Relaxed point defects in CuAl2AsSe2 (I-4m2)

Each is one defect in a periodic cell, named by the atoms that it adds and removes. Nearby atoms may have rearranged, and its site needn't be the most stable one. Unless it was free, the lattice is the bulk crystal's, which may come from another functional.

One interstitial As atom (Al18As10Cu9Se18, charge -1), loosely relaxed in r2SCAN:
55
Lattice="11.8633 0 0 0 11.8633 0 5.9317 5.9317 8.4533" pbc="T T T"
Cu 0.04 3.948 0.039
Cu 7.927 3.891 0.04
Cu 7.927 11.848 0.031
Cu 0.034 11.854 0.042
Cu 4.038 11.859 0.02
Se 1.208 7.944 1.121
Se 2.079 4.017 1.354
Se 9.938 3.975 1.413
Se 2.069 11.841 1.36
Se 9.93 11.868 1.417
Se 6.004 3.963 1.452
Se 4.003 7.843 1.534
Se 9.599 7.918 1.539
Se 6.007 11.858 1.455
As 6.402 7.876 1.648
Al 2.288 6.165 2.571
Al 2.2 9.689 2.592
Al 2.059 1.997 2.737
Al 5.98 1.982 2.823
Al 9.932 1.99 2.811
Al 9.983 5.916 2.886
Al 6.101 9.901 2.941
Al 9.951 9.919 2.883
Al 6.13 5.887 2.972
As 12.092 5.961 4.108
As 12.038 9.856 4.128
As 4.035 9.892 4.247
As 3.982 13.844 4.223
As 7.954 13.847 4.246
As 11.942 13.847 4.175
As 4.06 5.912 4.279
As 8.07 5.869 4.405
As 8.031 9.951 4.39
Al 3.974 3.962 5.647
Al 11.963 3.994 5.558
Al 12.005 7.901 5.594
Al 3.96 11.847 5.615
Al 11.943 11.836 5.554
Al 4.07 7.908 5.669
Al 8.044 7.916 5.731
Al 7.956 11.944 5.752
Al 7.985 15.739 5.778
Se 5.878 11.843 7.049
Se 9.994 11.841 7.008
Se 13.864 11.794 7.023
Se 10.02 15.849 7.047
Se 13.867 15.845 7.049
Se 6.036 7.918 7.112
Se 10.075 7.912 7.073
Se 13.945 7.897 7.077
Se 5.903 15.851 7.062
Cu 8.932 13.855 7.864
Cu 13.759 13.798 8.236
Cu 17.035 13.84 8.171
Cu 9.966 9.867 8.452

One interstitial As atom (Al18As10Cu9Se18, charge -3), loosely relaxed in r2SCAN:
55
Lattice="11.8633 0 0 0 11.8633 0 5.9317 5.9317 8.4533" pbc="T T T"
Cu 7.868 3.903 0.022
Cu 0.018 7.801 0.004
Cu 3.89 7.788 0.023
Cu 3.942 0.052 0.068
Cu 11.917 0.095 0.13
Cu 3.895 3.905 0.095
Cu 11.863 3.893 0.057
As 8.271 9.957 0.483
Se 6.023 7.668 1.154
Se 5.939 3.928 1.424
Se 9.864 3.949 1.414
Se 1.98 7.843 1.443
Se 5.959 12.114 1.39
Se 1.962 3.954 1.522
Se 10.006 7.591 1.47
Se 2.025 11.967 1.521
Se 10.002 12.241 1.509
Al 6.397 9.834 2.313
Al 9.77 9.895 2.44
Al 5.917 5.941 2.766
Al 2.078 9.871 2.797
Al 9.8 5.814 2.893
Al 9.893 2.139 2.973
Al 13.908 5.899 3.029
Al 5.859 13.918 2.958
Al 13.873 13.912 3.034
As 4.239 9.833 3.93
As 11.812 9.89 4.022
As 4.12 5.839 4.231
As 11.735 5.989 4.206
As 8.006 9.836 4.183
As 7.833 5.869 4.308
As 7.871 13.878 4.35
As 11.827 13.892 4.386
As 3.967 13.915 4.485
Al 4.09 7.894 5.409
Al 4.055 11.714 5.449
Al 7.937 7.915 5.642
Al 11.846 7.982 5.55
Al 7.917 11.786 5.618
Al 11.831 11.783 5.564
Al 11.68 4.055 5.705
Al 7.765 15.813 5.825
Se 13.856 4.703 5.898
Al 15.43 15.064 6.787
Se 13.927 8.076 6.854
Se 13.892 11.706 6.896
Se 5.957 7.925 7.032
Se 5.95 11.775 7.029
Se 9.888 11.785 7.041
Se 9.919 7.939 7.056
Se 9.782 15.826 7.211
Se 5.879 15.855 7.323
Cu 14.052 13.629 8.245
Cu 13.895 6.279 8.414

One interstitial As atom (Al18As10Cu9Se18, charge +2, atomic moments summing to 0.7 μB), relaxed in r2SCAN:
55
Lattice="11.8633 0 0 0 11.8633 0 5.9317 5.9317 8.4533" pbc="T T T"
Cu 7.878 0.074 0.046
Cu 3.911 3.942 0.013
Cu 7.889 3.944 0.04
Cu 11.859 3.922 0.002
Cu 7.89 7.854 0.034
As 7.919 9.899 1.24
Se 1.973 3.959 1.394
Se 5.913 3.967 1.365
Se 9.906 3.954 1.366
Se 5.791 7.797 1.364
Se 10.044 7.798 1.401
Se 1.976 7.903 1.421
Se 1.964 11.873 1.42
Se 5.764 12.009 1.36
Se 10.039 11.964 1.399
Al 1.975 2.004 2.81
Al 5.917 2.064 2.821
Al 9.907 2.055 2.833
Al 9.921 5.848 2.837
Al 1.985 5.907 2.815
Al 5.93 5.864 2.823
Al 1.987 9.885 2.813
Al 5.862 9.901 2.754
Al 9.997 9.87 2.802
As 3.957 5.929 4.246
As 7.919 5.914 4.213
As 3.949 9.885 4.237
As 7.917 9.882 4.199
As 3.943 13.843 4.246
As 7.909 13.852 4.207
As 11.884 5.924 4.256
As 11.907 9.878 4.27
As 11.875 13.84 4.253
Al 4.058 3.956 5.633
Al 7.922 7.885 5.625
Al 7.919 11.884 5.619
Al 7.916 15.815 5.644
Al 11.768 15.817 5.639
Al 3.983 7.905 5.658
Al 11.858 7.895 5.68
Al 3.979 11.868 5.657
Al 11.859 11.87 5.672
Se 5.962 7.93 7.043
Se 5.96 11.82 7.037
Se 9.875 11.83 7.042
Se 13.849 15.845 6.998
Se 9.872 7.946 7.054
Se 13.857 7.932 7.085
Se 13.854 11.859 7.085
Se 5.969 15.802 7.086
Se 9.859 15.814 7.095
Cu 5.989 5.939 8.392
Cu 9.746 5.959 8.382
Cu 5.995 13.769 8.404
Cu 9.765 13.773 8.397

One interstitial As atom (Al18As10Cu9Se18, charge -2, atomic moments summing to 0.6 μB), loosely relaxed in r2SCAN:
55
Lattice="11.8633 0 0 0 11.8633 0 5.9317 5.9317 8.4533" pbc="T T T"
Cu 3.963 0.051 0.044
Cu 3.903 3.9 0.048
Cu 11.851 3.896 0.015
Cu 11.89 0.106 0.112
Cu 7.861 3.95 0.071
As 8.355 9.811 0.577
Se 6.005 7.656 1.201
Se 5.912 3.924 1.427
Se 9.876 3.973 1.406
Se 1.98 7.888 1.37
Se 5.971 12.065 1.385
Se 1.962 3.963 1.453
Se 10.06 7.612 1.537
Se 2.028 11.972 1.475
Se 9.97 12.23 1.486
Al 6.335 9.815 2.378
Al 9.86 9.923 2.526
Al 5.835 5.912 2.811
Al 2.091 9.891 2.765
Al 9.893 2.157 2.948
Al 9.804 5.801 2.932
Al 2.047 5.959 2.88
Al 5.864 13.909 2.944
Al 13.878 13.916 2.96
As 4.22 9.823 3.943
As 11.866 9.91 4.051
As 11.804 5.97 4.197
As 8.016 9.848 4.175
As 3.994 5.789 4.254
As 7.805 5.876 4.299
As 7.877 13.883 4.33
As 11.858 13.915 4.351
As 3.938 13.935 4.462
Al 4.044 7.874 5.419
Al 4.053 11.727 5.44
Al 7.93 7.917 5.633
Al 11.871 7.977 5.558
Al 7.924 11.803 5.606
Al 11.847 11.82 5.57
Al 11.684 4.058 5.694
Al 7.768 15.817 5.803
Se 13.793 4.794 6.286
Al 15.456 15.017 6.803
Se 13.92 8.125 6.902
Se 13.903 11.708 6.896
Se 5.938 7.923 7.009
Se 9.924 7.93 7.028
Se 5.947 11.787 7.008
Se 9.899 11.795 7.023
Se 9.79 15.832 7.181
Se 5.873 15.874 7.293
Cu 14.082 13.539 8.316
Cu 13.895 6.149 8.353
Cu 9.854 13.729 8.444
Cu 5.913 13.75 8.41

One interstitial Al atom (Al19As9Cu9Se18, charge +3), loosely relaxed in r2SCAN:
55
Lattice="11.8633 0 0 0 11.8633 0 5.9317 5.9317 8.4533" pbc="T T T"
Cu 7.906 3.87 0.045
Cu 7.905 11.79 0.025
Se 5.924 3.972 1.349
Se 9.929 3.966 1.338
Al 7.945 9.788 1.31
Se 1.994 3.959 1.367
Se 2.002 7.927 1.373
Se 5.9 8.015 1.369
Se 9.966 8.024 1.355
Se 5.875 11.827 1.392
Se 9.987 11.801 1.378
Se 1.997 11.861 1.379
Al 2.002 1.993 2.764
Al 5.956 2.034 2.794
Al 9.911 2.027 2.786
Al 2.003 5.926 2.76
Al 5.958 5.914 2.78
Al 9.905 5.909 2.774
Al 1.999 9.889 2.781
Al 5.733 9.933 2.947
Al 10.128 9.918 2.947
As 7.935 9.908 4.124
As 3.976 5.957 4.188
As 7.932 5.951 4.164
As 11.886 5.953 4.178
As 3.969 13.824 4.2
As 11.894 13.817 4.192
As 7.935 13.864 4.179
As 3.854 9.88 4.361
As 12 9.875 4.355
Al 4.076 3.963 5.565
Al 7.949 3.98 5.597
Al 11.811 3.958 5.559
Al 7.934 7.891 5.607
Al 7.936 11.926 5.621
Al 11.877 7.848 5.702
Al 15.837 7.853 5.708
Al 11.878 11.905 5.689
Al 15.841 11.911 5.692
Se 5.983 7.923 7.041
Se 9.88 7.926 7.048
Se 5.975 11.846 7.044
Se 5.99 15.823 7.015
Se 9.905 15.828 7.021
Se 13.88 15.803 6.969
Se 13.857 7.837 7.141
Se 9.892 11.847 7.053
Se 13.86 11.809 7.103
Cu 13.823 13.784 8.347
Cu 5.994 5.916 8.384
Cu 9.818 5.914 8.383
Cu 5.956 9.859 8.435
Cu 9.865 9.859 8.442
Cu 5.995 13.825 8.37
Cu 9.825 13.838 8.362

One interstitial Al atom (Al19As9Cu9Se18, charge +2, atomic moments summing to 0.5 μB), loosely relaxed in r2SCAN:
55
Lattice="11.8633 0 0 0 11.8633 0 5.9317 5.9317 8.4533" pbc="T T T"
Cu 7.907 3.9 0.053
Al 7.948 9.826 1.123
Se 1.992 3.959 1.368
Se 5.937 3.964 1.369
Se 9.916 3.967 1.368
Se 1.993 7.914 1.376
Se 5.911 7.932 1.367
Se 9.946 7.964 1.373
Se 1.994 11.864 1.379
Se 5.898 11.877 1.367
Se 9.959 11.853 1.378
Al 2 1.989 2.77
Al 5.965 2.018 2.796
Al 9.899 2.018 2.8
Al 1.999 5.923 2.772
Al 5.968 5.906 2.795
Al 9.892 5.913 2.796
Al 2.005 9.885 2.775
Al 5.893 9.915 2.898
Al 9.995 9.914 2.925
As 3.979 5.95 4.196
As 7.929 5.956 4.216
As 11.88 5.951 4.194
As 3.974 13.817 4.201
As 7.93 13.842 4.216
As 11.887 13.819 4.2
As 3.934 9.878 4.258
As 7.937 9.896 4.268
As 11.948 9.878 4.275
Al 4.077 3.954 5.567
Al 7.936 3.968 5.621
Al 11.793 3.957 5.567
Al 3.995 7.89 5.662
Al 7.939 7.904 5.682
Al 11.875 7.887 5.67
Al 4 11.871 5.652
Al 7.94 11.897 5.68
Al 11.873 11.875 5.659
Se 13.873 15.813 6.948
Se 13.871 11.781 7.042
Se 5.972 15.822 7.042
Se 9.899 15.821 7.045
Se 5.956 7.916 7.069
Se 9.917 7.918 7.077
Se 13.87 7.922 7.065
Se 5.955 11.858 7.067
Se 9.921 11.859 7.074
Cu 13.816 13.727 8.316
Cu 5.967 5.915 8.412
Cu 9.838 5.914 8.407
Cu 13.838 5.97 8.392
Cu 5.935 9.865 8.446
Cu 5.959 13.827 8.407
Cu 9.846 13.829 8.409
Cu 9.873 9.868 8.452

Se in place of one Cu atom (Al18As9Cu8Se19, charge +1), loosely relaxed in r2SCAN:
54
Lattice="11.8633 0 0 0 11.8633 0 5.9317 5.9317 8.4533" pbc="T T T"
Se 12.106 0.678 0.606
Se 1.941 3.924 1.342
Se 5.927 7.892 1.348
Se 5.912 3.951 1.358
Se 9.873 3.982 1.363
Se 1.953 7.83 1.351
Se 9.888 7.893 1.353
Se 6.018 11.859 1.378
Se 9.805 11.914 1.413
Se 2.352 11.705 1.669
Al 5.916 1.998 2.791
Al 13.781 1.984 2.798
Al 9.872 2.077 2.848
Al 1.956 5.869 2.773
Al 5.915 5.925 2.77
Al 9.871 5.933 2.797
Al 5.966 9.844 2.759
Al 9.926 9.803 2.796
Al 13.866 9.656 2.888
As 3.931 5.893 4.183
As 7.883 5.93 4.205
As 11.848 5.897 4.214
As 11.866 9.844 4.24
As 4.013 9.859 4.217
As 7.935 9.906 4.184
As 3.928 13.849 4.189
As 7.884 13.863 4.215
As 11.842 13.812 4.251
Al 7.919 7.912 5.593
Al 15.749 7.86 5.583
Al 3.95 11.879 5.61
Al 7.921 11.884 5.623
Al 3.973 15.79 5.624
Al 11.826 7.856 5.655
Al 11.866 11.836 5.666
Al 7.864 15.825 5.656
Al 11.847 15.8 5.659
Se 5.865 8.191 6.921
Se 13.82 7.913 7.043
Se 9.883 11.821 7.049
Se 13.857 11.834 7.041
Se 5.936 11.972 7.004
Se 13.845 15.769 7.034
Se 5.897 15.867 7.012
Se 9.849 7.871 7.07
Se 9.866 15.774 7.058
Cu 13.812 5.884 8.351
Cu 9.844 9.836 8.445
Cu 17.744 10.077 8.431
Cu 9.851 13.775 8.438
Cu 13.813 13.783 8.43
Cu 17.754 13.915 8.397
Cu 9.976 17.728 8.425
Cu 13.802 9.856 8.451

Se in place of one Al atom (Al17As9Cu9Se19, charge +1), relaxed in r2SCAN:
54
Lattice="11.8633 0 0 0 11.8633 0 5.9317 5.9317 8.4533" pbc="T T T"
Cu 3.9 3.915 0.034
Cu 3.895 7.831 0.006
Cu 7.967 7.82 0.028
Cu 11.857 7.906 0.012
Cu 7.951 3.865 0.084
Se 1.98 11.886 1.341
Se 9.867 11.877 1.325
Se 5.931 3.94 1.38
Se 1.959 3.979 1.406
Se 9.944 3.98 1.398
Se 5.943 7.896 1.357
Se 9.934 7.949 1.428
Se 1.963 7.962 1.432
Se 5.926 11.854 1.37
Al 9.8 1.973 2.725
Al 2.05 1.97 2.759
Al 5.913 1.962 2.787
Al 5.934 5.926 2.786
Al 1.986 5.958 2.823
Al 9.888 5.954 2.816
Al 5.928 9.872 2.771
Al 2.061 9.965 2.792
Al 9.824 9.951 2.77
As 11.832 13.942 4.054
As 3.963 5.931 4.223
As 7.906 5.933 4.216
As 11.865 5.972 4.241
As 3.987 9.9 4.245
As 7.888 9.886 4.216
As 11.858 9.913 4.16
As 3.958 13.817 4.243
As 7.887 13.84 4.208
Al 7.9 3.955 5.633
Al 3.965 7.909 5.644
Al 7.905 7.91 5.637
Al 7.829 11.868 5.623
Se 11.811 11.957 5.579
Al 15.819 15.813 5.64
Al 11.858 3.979 5.669
Al 11.87 7.942 5.709
Al 4.031 11.86 5.702
Se 5.941 7.903 7.056
Se 9.878 7.905 7.066
Se 13.858 7.893 7.07
Se 5.975 11.873 7.118
Se 5.935 15.807 7.051
Se 9.878 15.782 7.054
Se 13.84 15.752 7.052
Se 9.633 11.812 7.183
Se 14.133 11.773 7.265
Cu 5.932 9.842 8.428
Cu 9.882 17.747 8.425
Cu 13.785 17.724 8.405
Cu 17.769 17.763 8.419

As in place of one Cu atom (Al18As10Cu8Se18, charge +2), loosely relaxed in r2SCAN:
54
Lattice="11.8633 0 0 0 11.8633 0 5.9317 5.9317 8.4533" pbc="T T T"
Cu 11.839 3.999 0.031
Cu 11.846 7.839 0.094
Se 9.81 11.856 1.342
Se 1.975 3.919 1.381
Se 5.915 3.966 1.374
Se 9.863 3.969 1.366
Se 1.999 7.88 1.397
Se 5.922 7.918 1.38
Se 9.852 7.892 1.377
Se 5.965 11.892 1.372
Se 2.205 11.796 1.553
Al 5.944 2.007 2.783
Al 9.908 2.056 2.817
Al 5.918 5.937 2.775
Al 9.88 5.924 2.803
Al 13.822 5.896 2.793
Al 9.914 9.815 2.809
Al 5.942 9.892 2.764
Al 13.877 2.024 2.874
Al 13.861 9.776 2.88
As 3.943 5.931 4.209
As 7.886 5.943 4.215
As 11.849 5.921 4.223
As 3.989 9.921 4.222
As 7.921 9.934 4.182
As 11.86 9.873 4.236
As 7.914 13.849 4.222
As 11.871 13.822 4.228
As 4.001 13.855 4.26
Al 7.987 3.98 5.626
Al 15.742 3.984 5.635
Al 7.952 7.948 5.571
Al 15.707 7.932 5.565
Al 11.855 15.815 5.642
Al 11.826 7.892 5.655
Al 7.937 11.877 5.658
Al 11.867 11.852 5.666
Al 15.821 11.876 5.678
Se 5.862 8.141 6.892
Se 13.811 7.933 7.05
Se 9.848 7.91 7.065
Se 5.958 11.9 7.069
Se 9.896 11.851 7.067
Se 13.847 11.855 7.062
Se 5.921 15.742 7.1
Se 9.9 15.797 7.078
Se 13.822 15.784 7.069
Cu 9.925 5.91 8.412
Cu 13.771 5.916 8.351
As 6.04 6.039 8.448
Cu 9.858 9.864 8.447
Cu 13.791 9.872 8.449
Cu 9.869 13.794 8.448
Cu 13.79 13.79 8.449

As in place of one Cu atom (Al18As10Cu8Se18, charge +1, atomic moments summing to 0.6 μB), loosely relaxed in r2SCAN:
54
Lattice="11.8633 0 0 0 11.8633 0 5.9317 5.9317 8.4533" pbc="T T T"
Cu 3.893 3.929 0.014
Cu 7.844 3.927 0
Cu 11.805 4.005 0.024
Cu 3.912 7.864 0.01
Cu 7.848 7.891 0.004
Cu 11.821 7.849 0.097
Cu 7.974 11.845 0.061
Se 10.003 11.865 1.339
Se 1.937 3.915 1.399
Se 5.891 3.965 1.385
Se 9.847 3.954 1.378
Se 1.971 7.892 1.417
Se 5.901 7.929 1.393
Se 9.84 7.919 1.394
Se 5.975 11.885 1.38
Se 2.227 11.796 1.64
Al 5.938 1.993 2.795
Al 9.909 1.955 2.765
Al 5.897 5.943 2.778
Al 9.862 5.928 2.786
Al 13.789 5.899 2.802
Al 5.919 9.905 2.795
Al 9.886 9.922 2.769
Al 13.811 9.784 2.922
Al 13.85 13.876 2.901
As 3.916 5.934 4.21
As 7.873 5.93 4.2
As 11.819 5.92 4.232
As 7.913 9.924 4.184
As 7.929 13.818 4.189
As 3.95 9.923 4.255
As 11.809 9.868 4.266
As 11.848 13.83 4.251
As 3.987 13.867 4.272
Al 7.979 3.94 5.587
Al 15.735 3.991 5.65
Al 7.922 7.931 5.571
Al 15.654 7.925 5.587
Al 7.921 11.869 5.645
Al 11.799 7.89 5.673
Al 11.851 11.856 5.678
Al 15.794 11.889 5.693
Al 11.848 15.815 5.66
Se 5.833 8.167 6.852
Se 5.951 15.699 7.012
Se 9.825 7.911 7.08
Se 13.774 7.899 7.08
Se 5.942 11.908 7.067
Se 9.873 11.85 7.083
Se 13.824 11.865 7.088
Se 9.884 15.792 7.078
Se 13.815 15.831 7.09
As 6.718 6.047 7.929
Cu 9.903 17.763 8.434

Cu in place of one Se atom (Al18As9Cu10Se17, charge -1), loosely relaxed in r2SCAN:
54
Lattice="11.8633 0 0 0 11.8633 0 5.9317 5.9317 8.4533" pbc="T T T"
Cu 3.979 0.045 0.046
Cu 3.933 3.831 0.042
Cu 11.828 3.908 0.007
Cu 11.848 11.861 0.018
Cu 11.741 7.908 0.075
Cu 7.253 7.525 1.01
Se 5.949 3.733 1.35
Se 1.974 3.947 1.399
Se 9.879 3.951 1.413
Se 2.074 7.962 1.423
Se 1.999 11.901 1.394
Se 5.993 11.911 1.37
Se 9.89 11.882 1.41
Se 9.717 7.936 1.452
Cu 5.012 7.894 1.665
Al 6.111 5.881 2.413
Al 5.908 9.824 2.635
Al 2.066 5.923 2.806
Al 9.893 5.927 2.837
Al 9.89 13.841 2.836
Al 2.011 13.851 2.841
Al 9.872 9.931 2.871
Al 2.068 9.968 2.866
Al 5.947 13.76 2.856
As 4.115 5.989 4.085
As 7.889 5.896 4.198
As 11.921 5.956 4.195
As 7.852 9.902 4.211
As 11.902 9.918 4.241
As 4.006 10.031 4.294
As 7.924 13.823 4.288
As 11.877 13.844 4.254
As 3.969 13.865 4.28
Al 11.951 3.989 5.638
Al 3.985 4.054 5.606
Al 7.907 7.9 5.589
Al 11.918 7.925 5.639
Al 4.015 7.956 5.554
Al 7.864 11.827 5.677
Al 11.905 11.883 5.723
Al 7.91 15.831 5.665
Al 15.717 11.929 5.8
Se 5.959 7.905 7.045
Se 9.903 7.889 6.995
Se 13.919 7.93 7.005
Se 13.895 15.812 7.039
Se 9.874 11.754 7.071
Se 5.922 11.886 7.144
Se 5.942 15.829 7.09
Se 9.941 15.901 7.053
Se 13.752 12.026 7.281
Cu 9.559 13.832 8.061
Cu 13.846 5.922 8.379
Cu 13.824 9.883 8.402

Cu in place of one Se atom (Al18As9Cu10Se17, charge -3), loosely relaxed in r2SCAN:
54
Lattice="11.8633 0 0 0 11.8633 0 5.9317 5.9317 8.4533" pbc="T T T"
Cu 6.433 7.782 0.874
Se 5.983 12.04 1.336
Se 2.01 3.935 1.391
Se 5.95 3.891 1.393
Se 9.917 3.954 1.393
Se 2.075 7.884 1.395
Se 9.967 7.937 1.424
Se 2.03 11.866 1.422
Se 9.939 11.874 1.406
Cu 4.517 8.057 2.245
Al 6.239 9.756 2.255
Al 5.833 6.048 2.543
Al 2.087 5.888 2.848
Al 9.92 5.962 2.797
Al 9.923 13.843 2.838
Al 5.905 2.009 2.854
Al 2.153 9.886 2.877
Al 9.988 9.882 2.856
Al 2.065 13.847 2.864
As 4.26 9.819 4.023
As 7.862 5.927 4.116
As 7.926 9.904 4.135
As 11.913 5.932 4.215
As 4.03 5.797 4.286
As 11.988 9.944 4.266
As 3.983 13.742 4.329
As 7.921 13.822 4.25
As 11.919 13.82 4.262
Al 4.055 7.913 5.487
Al 7.954 7.917 5.531
Al 7.911 3.981 5.608
Al 11.964 7.934 5.63
Al 15.308 11.65 5.738
Al 7.858 11.809 5.657
Al 15.758 15.732 5.717
Al 11.964 15.831 5.663
Al 12.122 11.881 5.81
Se 6.008 7.876 6.999
Se 9.934 7.906 6.98
Se 13.966 8.031 7.009
Se 5.857 11.79 6.997
Se 9.905 11.791 6.991
Se 9.929 15.853 7.035
Se 5.968 15.779 7.077
Se 13.829 15.828 7.147
Se 13.509 12.362 7.698
Cu 13.807 10.053 8.336
Cu 9.893 13.786 8.266
Cu 9.909 5.95 8.45
Cu 13.858 6.014 8.379
Cu 5.946 9.835 8.421
Cu 9.911 9.83 8.447
Cu 5.907 13.712 8.39
Cu 5.964 17.757 8.448

Cu in place of one Se atom (Al18As9Cu10Se17, charge -2, atomic moments summing to 0.5 μB), loosely relaxed in r2SCAN:
54
Lattice="11.8633 0 0 0 11.8633 0 5.9317 5.9317 8.4533" pbc="T T T"
Cu 3.956 3.861 0.011
Cu 6.458 7.744 0.836
Se 5.996 11.967 1.33
Se 5.949 3.81 1.369
Se 2.002 3.921 1.405
Se 9.913 3.963 1.387
Se 2.091 7.914 1.411
Se 9.925 7.961 1.436
Se 2.022 11.878 1.396
Se 9.933 11.881 1.389
Cu 4.536 7.996 2.272
Al 6.148 9.752 2.387
Al 5.949 5.978 2.459
Al 9.915 1.984 2.814
Al 2.063 5.891 2.826
Al 9.938 5.966 2.791
Al 2.126 9.925 2.865
Al 9.992 9.916 2.854
Al 2.035 13.828 2.863
Al 5.917 13.802 2.856
As 7.889 5.923 4.109
As 4.179 9.89 4.108
As 7.935 9.898 4.143
As 4.064 5.866 4.18
As 11.92 5.951 4.218
As 7.932 13.827 4.245
As 11.984 9.962 4.284
As 3.968 13.768 4.316
As 11.887 13.843 4.263
Al 4.053 7.922 5.509
Al 7.946 7.907 5.534
Al 7.912 3.98 5.606
Al 11.947 7.943 5.639
Al 7.852 11.819 5.636
Al 11.957 3.986 5.66
Al 15.805 15.789 5.671
Al 15.518 11.733 5.834
Al 11.933 11.913 5.803
Se 6.006 7.889 7.003
Se 9.918 7.892 6.984
Se 13.96 8.001 6.996
Se 9.841 11.785 7.048
Se 9.93 15.849 7.037
Se 5.918 11.823 7.07
Se 5.974 15.803 7.072
Se 13.858 15.818 7.108
Se 13.554 12.239 7.543
Cu 9.904 13.806 8.281
Cu 13.872 5.99 8.366
Cu 5.944 9.823 8.442
Cu 13.824 9.987 8.369
Cu 17.744 13.772 8.428
Cu 5.954 17.775 8.439
Cu 9.913 5.942 8.452

Cu in place of one As atom (Al18As8Cu10Se18, charge +2), loosely relaxed in r2SCAN:
54
Lattice="11.8633 0 0 0 11.8633 0 5.9317 5.9317 8.4533" pbc="T T T"
Cu 7.898 7.892 0.02
Cu 11.832 7.879 0.047
Cu 3.919 0.23 0.236
Cu 3.877 3.652 0.272
Se 2.008 7.905 1.33
Se 5.899 7.917 1.328
Se 1.822 11.816 1.332
Se 6.002 3.929 1.396
Se 1.803 3.975 1.379
Se 9.876 7.931 1.409
Se 6.016 11.899 1.395
Se 9.895 3.923 1.476
Se 9.9 11.94 1.498
Al 2.814 1.957 2.105
Al 2.009 5.964 2.782
Al 5.941 5.96 2.765
Al 9.893 5.958 2.815
Al 2.005 9.853 2.768
Al 5.943 9.868 2.766
Al 9.896 9.896 2.825
Al 6.063 13.843 2.841
Al 9.95 13.865 2.976
As 3.972 5.94 4.188
As 7.897 5.946 4.209
As 11.888 5.904 4.207
As 3.967 9.886 4.179
As 7.895 9.884 4.212
As 11.897 9.913 4.208
As 4.013 13.839 4.185
As 7.952 13.851 4.409
Cu 10.354 13.836 5.491
Al 3.931 3.979 5.601
Al 3.962 7.918 5.608
Al 7.887 7.916 5.625
Al 11.931 7.912 5.648
Al 3.933 11.842 5.602
Al 11.842 15.787 5.649
Al 7.829 4.05 5.714
Al 7.822 11.784 5.716
Al 11.845 11.893 5.655
Se 5.921 7.905 7.028
Se 9.91 7.905 7.014
Se 13.836 11.898 7.043
Se 13.835 15.79 7.032
Se 13.889 7.918 7.063
Se 9.851 11.726 7.104
Se 5.846 11.875 7.089
Se 5.852 15.796 7.082
Se 9.854 15.944 7.101
Cu 9.868 13.818 8.23
Cu 17.606 5.921 8.364
Cu 17.63 9.849 8.368
Cu 13.889 9.9 8.43
Cu 13.883 17.767 8.415

Cu in place of one As atom (Al18As8Cu10Se18, charge -2), loosely relaxed in r2SCAN:
54
Lattice="11.8633 0 0 0 11.8633 0 5.9317 5.9317 8.4533" pbc="T T T"
Cu 4.018 3.881 0.009
Cu 7.928 7.845 0
Cu 3.876 7.929 0.025
Se 2.019 4.111 1.275
Se 9.874 11.693 1.291
Se 5.993 3.965 1.389
Se 9.902 7.793 1.431
Se 5.932 7.912 1.39
Se 1.932 7.991 1.448
Se 1.994 11.931 1.353
Se 5.929 11.884 1.396
Se 9.933 3.821 1.471
Al 13.632 2.168 2.719
Al 9.969 5.809 2.848
Al 5.961 5.932 2.809
Al 13.82 5.972 2.816
Al 9.892 9.799 2.798
Al 5.909 9.895 2.799
Al 13.767 10.007 2.816
Al 5.97 13.851 2.84
Al 10.206 13.458 2.891
As 3.905 13.882 4.127
As 3.971 5.945 4.223
As 7.946 5.889 4.234
As 3.919 9.92 4.215
As 7.885 9.861 4.226
As 8.016 13.781 4.164
Cu 11.961 13.937 4.219
As 11.906 5.874 4.32
As 11.806 9.993 4.283
Al 3.957 7.935 5.638
Al 7.922 7.881 5.647
Al 11.878 7.943 5.603
Al 15.698 11.944 5.599
Al 11.488 12.187 5.557
Al 8.032 15.739 5.635
Al 4 15.795 5.631
Al 7.826 11.869 5.651
Al 12.058 15.598 5.73
Se 9.912 7.904 7.05
Se 5.818 11.876 7.016
Se 13.712 11.907 6.978
Se 6.016 15.771 7.002
Se 5.939 7.908 7.057
Se 13.853 7.964 7.058
Se 9.958 15.831 7.096
Se 9.723 11.85 7.156
Se 14.001 15.854 7.173
Cu 13.769 5.991 8.435
Cu 13.92 9.96 8.449
Cu 5.954 17.717 8.425
Cu 17.736 9.902 8.451
Cu 17.768 13.81 8.45
Cu 9.868 17.775 8.45

Cu in place of one As atom (Al18As8Cu10Se18, charge -4), loosely relaxed in r2SCAN:
54
Lattice="11.8633 0 0 0 11.8633 0 5.9317 5.9317 8.4533" pbc="T T T"
Cu 7.945 3.918 0.009
Cu 11.817 7.904 0.002
Cu 3.892 3.874 0.068
Cu 11.803 3.97 0.083
Cu 11.809 11.818 0.097
Cu 3.89 11.858 0.061
Se 5.9 7.917 1.317
Se 1.959 3.955 1.412
Se 5.95 3.957 1.382
Se 1.97 7.934 1.385
Se 9.864 7.934 1.428
Se 1.965 11.916 1.429
Se 5.948 11.878 1.376
Se 9.872 3.945 1.493
Se 9.862 11.919 1.483
Al 9.926 5.927 2.822
Al 13.775 5.928 2.766
Al 5.915 5.956 2.768
Al 5.913 9.88 2.764
Al 9.923 9.936 2.824
Al 13.772 9.93 2.778
Al 5.994 13.847 2.866
Al 10.644 13.828 3.152
Al 13.335 13.835 3.151
As 3.931 13.846 4.131
As 3.934 5.932 4.199
As 7.88 5.947 4.215
As 3.935 9.902 4.203
As 7.877 9.886 4.214
As 8.047 13.845 4.198
As 11.866 5.858 4.274
As 11.861 9.965 4.289
Al 12.274 12.41 5.061
Al 12.233 15.234 5.052
Al 3.948 7.917 5.628
Al 11.861 7.903 5.582
Al 3.95 11.931 5.625
Al 3.948 15.768 5.623
Al 7.88 7.917 5.655
Al 7.874 11.9 5.66
Cu 10.408 13.81 5.677
Al 7.879 15.797 5.661
Se 9.885 7.898 7.048
Se 13.843 7.894 7.05
Se 9.806 11.765 7.028
Se 13.868 11.831 7.017
Se 13.868 15.812 7.011
Se 9.807 15.89 7.042
Se 5.906 7.924 7.084
Se 5.897 11.868 7.058
Se 5.9 15.847 7.056
Cu 9.75 13.809 8.245
Cu 13.847 13.804 8.379
Cu 13.87 17.721 8.444
